Relaxed structures from a DFT study of P on C's site next to interstitial C in SiC (P63mc); 4H polytype, on the C site with 4 Si at 1.88 to 1.90 Å

They can include metastable forms, forms that only their symmetry keeps from distorting, and reference structures, such as a clean host or a free molecule. Many lattices were held, and may come from another functional. Learned potentials proposed many of the starting structures, and made any amorphous part.

A supercell with the defect (80 C, 1 P and 80 Si atoms, charge -1), relaxed in r2SCAN:
161
Lattice="-6.1558 10.6622 0 7.6948 -2.6655 -10.0772 -12.3116 -5.3311 0" pbc="T T T"
Si 0.027 -5.335 -10.069
Si 1.501 -2.673 -10.075
Si 3.043 0.006 -10.052
Si 4.593 2.675 -10.073
Si -3.099 5.287 -10.072
Si -2.989 -5.303 -10.007
Si 4.406 -2.794 -9.987
Si -4.542 -2.565 -10.011
Si -10.581 2.573 -10
C -6.142 -5.299 -8.248
C -7.697 -2.657 -8.186
C -1.54 -2.664 -8.188
C 1.527 -2.675 -8.185
C -9.227 0.005 -8.187
C -6.161 0.005 -8.194
C -3.083 0.003 -8.202
C -0.004 0 -8.19
C 3.063 -0.006 -8.177
C -10.748 2.662 -8.153
C -7.688 2.666 -8.183
C -4.628 2.666 -8.203
C -1.541 2.671 -8.19
C 1.543 2.672 -8.198
C -6.148 5.325 -8.177
C -3.084 5.322 -8.182
C 0.005 5.337 -8.194
C -3.042 -5.335 -8.142
C 4.583 -2.684 -8.145
C -4.609 -2.629 -8.146
Si -4.632 -6.184 -7.585
Si -6.154 -3.564 -7.576
Si -7.694 -0.891 -7.554
Si -1.545 -0.885 -7.566
Si 1.537 -0.895 -7.558
Si 4.642 -0.86 -7.594
Si -6.157 1.773 -7.553
Si -3.099 1.771 -7.585
Si 0.007 1.781 -7.569
Si 3.079 1.777 -7.561
Si -1.535 4.45 -7.555
Si 1.545 4.445 -7.561
Si -0.001 7.11 -7.557
Si -0.008 -3.558 -7.55
Si -3.077 -3.545 -7.546
Si -4.629 -0.875 -7.55
Si -9.216 1.773 -7.528
Si -7.681 4.435 -7.529
Si -4.617 4.431 -7.546
Si -3.103 7.095 -7.523
C -7.696 -6.221 -5.679
C -9.239 -3.552 -5.666
C -6.164 -3.556 -5.672
C -3.079 -3.547 -5.654
C -10.765 -0.881 -5.669
C -7.702 -0.889 -5.661
C -4.654 -0.901 -5.676
C -1.548 -0.889 -5.674
C 1.541 -0.9 -5.675
C -3.131 1.744 -5.729
C -12.311 1.789 -5.672
C -6.171 1.773 -5.66
C 0.007 1.784 -5.683
C -4.617 4.432 -5.654
C -10.772 4.455 -5.676
C -1.528 4.451 -5.665
C -6.162 7.104 -5.655
C -9.232 1.779 -5.646
C -7.688 4.44 -5.642
C -3.089 7.099 -5.649
Si -6.162 -5.333 -5.054
Si -3.125 -0.027 -5.088
Si 0.012 0 -5.078
Si -1.593 2.639 -5.127
Si -10.772 -2.652 -5.036
Si -7.693 -2.669 -5.046
Si -4.635 -2.676 -5.046
Si -1.542 -2.662 -5.035
Si -12.29 0.014 -5.037
Si -9.231 0.002 -5.028
Si -6.17 -0.002 -5.034
Si 3.079 -0.001 -5.049
Si -10.773 2.686 -5.045
Si -7.697 2.666 -5.021
Si -4.63 2.654 -5.02
Si -9.234 5.335 -5.04
Si -6.15 5.326 -5.024
Si -3.076 5.32 -5.027
Si -4.62 7.994 -5.035
Si -1.543 7.997 -5.041
C -1.915 2.424 -3.382
C -9.243 -5.327 -3.155
C -7.668 -2.672 -3.157
C -4.64 -2.709 -3.156
C -10.696 -2.638 -3.15
C -3.194 -0.131 -3.219
C 0.018 -0.01 -3.202
C -12.206 0.121 -3.175
C -13.853 2.652 -3.15
C -10.755 2.726 -3.159
C -12.323 5.32 -3.159
C -9.228 5.349 -3.151
C -3.078 5.335 -3.164
C -4.616 7.997 -3.151
C -9.214 0.013 -3.141
C -6.175 -0.012 -3.148
C -7.722 2.672 -3.139
C -4.699 2.663 -3.135
C -6.157 5.333 -3.139
C -7.692 8 -3.142
Si -1.646 0.751 -2.817
Si -10.78 -4.412 -2.521
Si -7.695 -4.446 -2.529
Si -9.171 -1.772 -2.516
Si -6.149 -1.789 -2.522
Si -3.118 -1.838 -2.532
Si -13.823 0.845 -2.516
Si -7.692 0.897 -2.515
Si -4.645 0.883 -2.531
Si -10.718 0.975 -2.526
Si -15.384 3.552 -2.527
Si -12.32 3.551 -2.528
Si -9.233 3.584 -2.518
Si -6.188 3.551 -2.509
Si -3.101 3.562 -2.511
Si -10.788 6.197 -2.525
Si -7.688 6.226 -2.518
Si -4.606 6.218 -2.526
Si -6.143 8.888 -2.528
Si -11.995 -1.542 -2.367
C -1.249 3.135 -2.278
P -1.567 0.86 -0.658
C -10.717 -4.42 -0.615
C -9.169 -1.769 -0.618
C -6.144 -1.785 -0.623
C -13.833 0.874 -0.613
C -7.703 0.899 -0.621
C -4.675 0.88 -0.619
C -10.725 0.963 -0.63
C -15.381 3.556 -0.628
C -12.314 3.551 -0.631
C -9.228 3.583 -0.623
C -6.185 3.558 -0.617
C -3.22 3.612 -0.603
C -13.832 6.221 -0.631
C -10.781 6.195 -0.628
C -7.69 6.231 -0.624
C -4.619 6.234 -0.631
C -9.269 8.823 -0.628
C -6.124 8.859 -0.627
C -12.042 -1.593 -0.476
Si -13.777 -2.353 -0.37
Si -9.229 0.013 0
Si -16.908 2.647 -0.002
Si -13.848 2.657 -0.007
Si -10.757 2.701 -0.005
Si -7.706 2.675 0.001
Si -15.351 5.332 0.001
Si -12.315 5.319 -0.007
Si -9.227 5.343 0
Si -6.152 5.335 -0.007
Si -7.69 7.998 0
